Relaxed structures: Fm-3m LiCl(100) on P-4m2 InGaAs2(001) [zincblende (100)]

5 cells of LiCl(100) on 4 of InGaAs2(001), with [031] along [010]; the film is strained by +2.8% and +2.8% in the plane and −1.6% along its normal. The learned potential PET-MAD placed the film on the substrate, for up to three pairs of terminations. DFT then relaxed up to 6 Å on each side of the interface, with the rest of the substrate held and the rest of the film rigid, and the same atoms of each slab alone.

The strained slab of Fm-3m LiCl(100) alone (40 Cl and 40 Li atoms), relaxed in r2SCAN+rVV10:
80
Lattice="0 8.2574 0 -8.2574 0 0 0 0 30.72" pbc="T T F"
Cl -3.642 1.159 6.565
Cl -0.339 2.81 6.565
Cl -5.293 4.462 6.565
Cl -1.99 6.113 6.565
Cl -6.945 7.765 6.565
Li -1.163 0.335 6.74
Li -6.117 1.986 6.74
Li -2.814 3.638 6.74
Li -7.769 5.289 6.74
Li -4.466 6.941 6.74
Cl -1.164 0.334 9.134
Li -3.64 1.161 9.073
Cl -6.119 1.986 9.134
Li -0.337 2.812 9.073
Cl -2.816 3.637 9.134
Li -5.292 4.464 9.073
Cl -7.77 5.289 9.134
Li -1.989 6.115 9.073
Cl -4.467 6.94 9.134
Li -6.943 7.767 9.073
Li -1.164 0.336 11.607
Cl -3.641 1.162 11.607
Li -6.118 1.988 11.607
Cl -0.338 2.813 11.607
Li -2.815 3.639 11.607
Cl -5.293 4.465 11.607
Li -7.77 5.29 11.607
Cl -1.99 6.116 11.607
Li -4.467 6.942 11.607
Cl -6.944 7.768 11.607
Cl -1.164 0.336 14.109
Li -3.641 1.162 14.109
Cl -6.118 1.988 14.109
Li -0.338 2.813 14.109
Cl -2.815 3.639 14.109
Li -5.293 4.465 14.109
Cl -7.77 5.29 14.109
Li -1.99 6.116 14.109
Cl -4.467 6.942 14.109
Li -6.944 7.768 14.109
Li -1.164 0.336 16.61
Cl -3.641 1.162 16.61
Li -6.118 1.988 16.61
Cl -0.338 2.813 16.61
Li -2.815 3.639 16.61
Cl -5.293 4.465 16.61
Li -7.77 5.29 16.61
Cl -1.99 6.116 16.61
Li -4.467 6.942 16.61
Cl -6.944 7.768 16.61
Cl -1.164 0.336 19.112
Li -3.641 1.162 19.112
Cl -6.118 1.988 19.112
Li -0.338 2.813 19.112
Cl -2.815 3.639 19.112
Li -5.293 4.465 19.112
Cl -7.77 5.29 19.112
Li -1.99 6.116 19.112
Cl -4.467 6.942 19.112
Li -6.944 7.768 19.112
Li -1.15 0.344 21.648
Cl -3.643 1.159 21.586
Li -6.105 1.995 21.648
Cl -0.34 2.811 21.586
Li -2.802 3.646 21.648
Cl -5.295 4.462 21.586
Li -7.756 5.298 21.648
Cl -1.992 6.114 21.586
Li -4.453 6.949 21.648
Cl -6.946 7.765 21.586
Li -3.637 1.165 23.98
Li -0.334 2.816 23.98
Li -5.288 4.468 23.98
Li -1.985 6.119 23.98
Li -6.939 7.771 23.98
Cl -1.163 0.334 24.155
Cl -6.117 1.985 24.155
Cl -2.814 3.637 24.155
Cl -7.769 5.288 24.155
Cl -4.465 6.94 24.155

The interface (32 As, 40 Cl, 16 Ga, 16 In and 40 Li atoms), relaxed in r2SCAN+rVV10:
144
Lattice="0 8.2574 0 -8.2574 0 0 0 0 56" pbc="T T F"
As -2.068 0.227 7.037
Ga -6.193 2.06 7.006
As -2.066 3.893 7.038
As -6.197 4.356 7.037
Ga -2.064 6.188 7.006
As -6.195 8.022 7.038
In -4.131 4.124 8.726
In -0.003 4.122 8.729
In -4.131 8.251 8.729
In -0.003 8.253 8.726
As -4.124 2.06 10.347
As -0.003 2.058 10.346
As -8.253 6.189 10.347
As -4.132 6.186 10.346
Ga -6.193 2.064 11.7
Ga -2.064 2.064 11.7
Ga -6.193 6.193 11.7
Ga -2.064 6.193 11.7
As -6.193 0 13.063
As -2.064 0 13.063
As -6.193 4.129 13.063
As -2.064 4.129 13.063
In -4.129 0 14.665
In 0 0 14.665
In -4.129 4.129 14.665
In 0 4.129 14.665
As -4.129 2.064 16.266
As 0 2.064 16.266
As -4.129 6.193 16.266
As 0 6.193 16.266
Ga -6.193 2.064 17.629
Ga -2.064 2.064 17.629
Ga -6.193 6.193 17.629
Ga -2.064 6.193 17.629
As -6.193 0 18.992
As -2.064 0 18.992
As -6.193 4.129 18.992
As -2.064 4.129 18.992
In -4.129 0 20.593
In 0 0 20.593
In -4.129 4.129 20.593
In 0 4.129 20.593
As -4.129 2.064 22.195
As 0 2.064 22.195
As -4.129 6.193 22.195
As 0 6.193 22.195
Ga -6.193 2.064 23.558
Ga -2.064 2.064 23.558
Ga -6.193 6.193 23.558
Ga -2.064 6.193 23.558
As -6.211 4.132 24.911
As -2.097 4.133 24.92
As -6.17 8.253 24.925
As -2.06 8.255 24.931
In -8.231 0.003 26.526
In -4.168 4.128 26.536
In -0.023 4.2 26.506
In -4.117 8.181 26.56
As -4.295 2.025 28.203
As -7.945 2.13 28.165
As -0.347 6.238 28.22
Ga -1.99 2.111 28.255
As -3.972 6.125 28.282
Ga -6.3 6.127 28.608
Cl -6.545 5.796 31.294
Cl -1.782 4.056 31.382
Li -1.005 6.648 31.434
Cl -0.066 0.726 31.525
Li -7.607 3.069 31.525
Li -4.132 5.024 31.524
Cl -3.378 7.519 31.531
Cl -5.129 2.473 31.601
Li -5.848 0.097 31.668
Li -2.778 1.691 31.664
Li -0.117 0.759 33.977
Cl -2.568 1.656 34.036
Li -5.087 2.522 34.016
Cl -7.554 3.322 33.977
Li -1.734 4.119 33.957
Cl -4.222 4.962 33.987
Li -6.697 5.761 34.014
Cl -0.903 6.548 33.953
Li -3.391 7.427 33.989
Cl -5.891 8.212 34.041
Cl -0.105 0.814 36.493
Li -2.582 1.639 36.493
Cl -5.059 2.465 36.493
Li -7.537 3.291 36.493
Cl -1.756 4.116 36.493
Li -4.234 4.942 36.493
Cl -6.711 5.768 36.493
Li -0.931 6.594 36.493
Cl -3.408 7.419 36.493
Li -5.885 8.245 36.493
Li -0.105 0.814 38.995
Cl -2.582 1.639 38.995
Li -5.059 2.465 38.995
Cl -7.537 3.291 38.995
Li -1.756 4.116 38.995
Cl -4.234 4.942 38.995
Li -6.711 5.768 38.995
Cl -0.931 6.594 38.995
Li -3.408 7.419 38.995
Cl -5.885 8.245 38.995
Cl -0.105 0.814 41.496
Li -2.582 1.639 41.496
Cl -5.059 2.465 41.496
Li -7.537 3.291 41.496
Cl -1.756 4.116 41.496
Li -4.234 4.942 41.496
Cl -6.711 5.768 41.496
Li -0.931 6.594 41.496
Cl -3.408 7.419 41.496
Li -5.885 8.245 41.496
Li -0.105 0.814 43.998
Cl -2.582 1.639 43.998
Li -5.059 2.465 43.998
Cl -7.537 3.291 43.998
Li -1.756 4.116 43.998
Cl -4.234 4.942 43.998
Li -6.711 5.768 43.998
Cl -0.931 6.594 43.998
Li -3.408 7.419 43.998
Cl -5.885 8.245 43.998
Cl -0.107 0.811 46.472
Li -2.568 1.647 46.534
Cl -5.061 2.462 46.472
Li -7.523 3.298 46.534
Cl -1.758 4.114 46.472
Li -4.22 4.949 46.534
Cl -6.713 5.765 46.472
Li -0.917 6.601 46.534
Cl -3.41 7.417 46.472
Li -5.871 8.252 46.534
Li -0.1 0.816 48.866
Li -5.055 2.468 48.866
Li -1.752 4.119 48.866
Li -6.706 5.771 48.866
Li -3.403 7.422 48.866
Cl -2.581 1.637 49.041
Cl -7.535 3.288 49.041
Cl -4.232 4.94 49.041
Cl -0.929 6.591 49.041
Cl -5.884 8.243 49.041
